Relaxed structures: AgAlO2

A uniaxial stress strained AgAlO2 along [1-100]. Positive strain is tensile. The atoms and the rest of the lattice relaxed, so that the only stress is the imposed one.

AgAlO2 (R-3m), relaxed in SOGGA11 (VASP):
{"group": "R-3m", "cell": {"a": 2.895, "c": 18.558}, "sites": [["Ag", "3a", 0, 0, 0], ["Al", "3b", 0, 0, 0.5], ["O", "6c", 0, 0, 0.1149]]}

AgAlO2 (R-3m), -0.8% uniaxial strain along [1-100], relaxed in HSE06 (VASP):
{"group": "C2/m", "cell": {"a": 4.964, "b": 2.895, "c": 6.337, "beta": 105.21}, "sites": [["Ag", "2a", 0, 0, 0], ["Al", "2d", 0, 0.5, 0.5], ["O", "4i", 0.1145, 0, 0.3438]]}

AgAlO2 (R-3m), -0.8% uniaxial strain along [1-100], relaxed in PBEsol (GPAW):
{"group": "C2/m", "cell": {"a": 4.965, "b": 2.896, "c": 6.332, "beta": 105.22}, "sites": [["Ag", "2a", 0, 0, 0], ["Al", "2d", 0, 0.5, 0.5], ["O", "4i", 0.1137, 0, 0.3422]]}

AgAlO2 (R-3m), -0.8% uniaxial strain along [1-100], relaxed in r2SCAN (VASP):
{"group": "C2/m", "cell": {"a": 4.947, "b": 2.886, "c": 6.352, "beta": 105.13}, "sites": [["Ag", "2a", 0, 0, 0], ["Al", "2d", 0, 0.5, 0.5], ["O", "4i", 0.1145, 0, 0.3441]]}

AgAlO2 (R-3m), -0.8% uniaxial strain along [1-100], relaxed in SOGGA11 (VASP):
{"group": "C2/m", "cell": {"a": 4.973, "b": 2.901, "c": 6.411, "beta": 105.09}, "sites": [["Ag", "2a", 0, 0, 0], ["Al", "2d", 0, 0.5, 0.5], ["O", "4i", 0.1145, 0, 0.3444]]}

AgAlO2 (R-3m), -0.8% uniaxial strain along [1-100], relaxed in LDA (SIESTA):
{"group": "C2/m", "cell": {"a": 4.904, "b": 2.86, "c": 6.28, "beta": 105.2}, "sites": [["Ag", "2a", 0, 0, 0], ["Al", "2d", 0, 0.5, 0.5], ["O", "4i", 0.1135, 0, 0.3423]]}

AgAlO2 (R-3m), -1.6% uniaxial strain along [1-100], relaxed in HSE06 (VASP):
{"group": "C2/m", "cell": {"a": 4.924, "b": 2.902, "c": 6.34, "beta": 105.16}, "sites": [["Ag", "2a", 0, 0, 0], ["Al", "2d", 0, 0.5, 0.5], ["O", "4i", 0.1142, 0, 0.3435]]}

AgAlO2 (R-3m), -1.6% uniaxial strain along [1-100], relaxed in PBEsol (GPAW):
{"group": "C2/m", "cell": {"a": 4.925, "b": 2.902, "c": 6.336, "beta": 105.17}, "sites": [["Ag", "2a", 0, 0, 0], ["Al", "2d", 0, 0.5, 0.5], ["O", "4i", 0.1132, 0, 0.342]]}

AgAlO2 (R-3m), -1.6% uniaxial strain along [1-100], relaxed in r2SCAN (VASP):
{"group": "C2/m", "cell": {"a": 4.907, "b": 2.892, "c": 6.355, "beta": 105.08}, "sites": [["Ag", "2a", 0, 0, 0], ["Al", "2d", 0, 0.5, 0.5], ["O", "4i", 0.114, 0, 0.3439]]}

AgAlO2 (R-3m), -1.6% uniaxial strain along [1-100], relaxed in SOGGA11 (VASP):
{"group": "C2/m", "cell": {"a": 4.933, "b": 2.907, "c": 6.416, "beta": 105.09}, "sites": [["Ag", "2a", 0, 0, 0], ["Al", "2d", 0, 0.5, 0.5], ["O", "4i", 0.1139, 0, 0.3441]]}

AgAlO2 (R-3m), -1.6% uniaxial strain along [1-100], relaxed in LDA (SIESTA):
{"group": "C2/m", "cell": {"a": 4.864, "b": 2.866, "c": 6.286, "beta": 105.24}, "sites": [["Ag", "2a", 0, 0, 0], ["Al", "2d", 0, 0.5, 0.5], ["O", "4i", 0.1126, 0, 0.342]]}

AgAlO2 (R-3m), -2.4% uniaxial strain along [1-100], relaxed in HSE06 (VASP):
{"group": "C2/m", "cell": {"a": 4.884, "b": 2.909, "c": 6.344, "beta": 105.12}, "sites": [["Ag", "2a", 0, 0, 0], ["Al", "2d", 0, 0.5, 0.5], ["O", "4i", 0.1137, 0, 0.3433]]}

AgAlO2 (R-3m), -2.4% uniaxial strain along [1-100], relaxed in PBEsol (GPAW):
{"group": "C2/m", "cell": {"a": 4.884, "b": 2.909, "c": 6.34, "beta": 105.11}, "sites": [["Ag", "2a", 0, 0, 0], ["Al", "2d", 0, 0.5, 0.5], ["O", "4i", 0.1125, 0, 0.3417]]}

AgAlO2 (R-3m), -2.4% uniaxial strain along [1-100], relaxed in r2SCAN (VASP):
{"group": "C2/m", "cell": {"a": 4.868, "b": 2.899, "c": 6.359, "beta": 105.04}, "sites": [["Ag", "2a", 0, 0, 0], ["Al", "2d", 0, 0.5, 0.5], ["O", "4i", 0.1135, 0, 0.3436]]}

AgAlO2 (R-3m), -2.4% uniaxial strain along [1-100], relaxed in SOGGA11 (VASP):
{"group": "C2/m", "cell": {"a": 4.893, "b": 2.914, "c": 6.421, "beta": 105.13}, "sites": [["Ag", "2a", 0, 0, 0], ["Al", "2d", 0, 0.5, 0.5], ["O", "4i", 0.1131, 0, 0.3439]]}

AgAlO2 (R-3m), -2.4% uniaxial strain along [1-100], relaxed in LDA (SIESTA):
{"group": "C2/m", "cell": {"a": 4.825, "b": 2.873, "c": 6.295, "beta": 105.36}, "sites": [["Ag", "2a", 0, 0, 0], ["Al", "2d", 0, 0.5, 0.5], ["O", "4i", 0.1112, 0, 0.3418]]}

AgAlO2 (R-3m), -2.4% uniaxial strain along [1-100], other dimensions held, relaxed in HSE06 (VASP):
{"group": "C2/m", "cell": {"a": 4.884, "b": 2.889, "c": 6.323, "beta": 104.92}, "sites": [["Ag", "2a", 0, 0, 0], ["Al", "2d", 0, 0.5, 0.5], ["O", "4i", 0.1143, 0, 0.343]]}

AgAlO2 (R-3m), -2.4% uniaxial strain along [1-100], other dimensions held, relaxed in PBEsol (GPAW):
{"group": "C2/m", "cell": {"a": 4.884, "b": 2.889, "c": 6.318, "beta": 104.93}, "sites": [["Ag", "2a", 0, 0, 0], ["Al", "2d", 0, 0.5, 0.5], ["O", "4i", 0.1133, 0, 0.3415]]}

AgAlO2 (R-3m), -2.4% uniaxial strain along [1-100], other dimensions held, relaxed in r2SCAN (VASP):
{"group": "C2/m", "cell": {"a": 4.868, "b": 2.879, "c": 6.338, "beta": 104.83}, "sites": [["Ag", "2a", 0, 0, 0], ["Al", "2d", 0, 0.5, 0.5], ["O", "4i", 0.1142, 0, 0.3434]]}

AgAlO2 (R-3m), -2.4% uniaxial strain along [1-100], other dimensions held, relaxed in SOGGA11 (VASP):
{"group": "C2/m", "cell": {"a": 4.893, "b": 2.895, "c": 6.398, "beta": 104.77}, "sites": [["Ag", "2a", 0, 0, 0], ["Al", "2d", 0, 0.5, 0.5], ["O", "4i", 0.1144, 0, 0.3436]]}

AgAlO2 (R-3m), -2.4% uniaxial strain along [1-100], other dimensions held, relaxed in LDA (SIESTA):
{"group": "C2/m", "cell": {"a": 4.825, "b": 2.854, "c": 6.265, "beta": 104.88}, "sites": [["Ag", "2a", 0, 0, 0], ["Al", "2d", 0, 0.5, 0.5], ["O", "4i", 0.1132, 0, 0.3416]]}
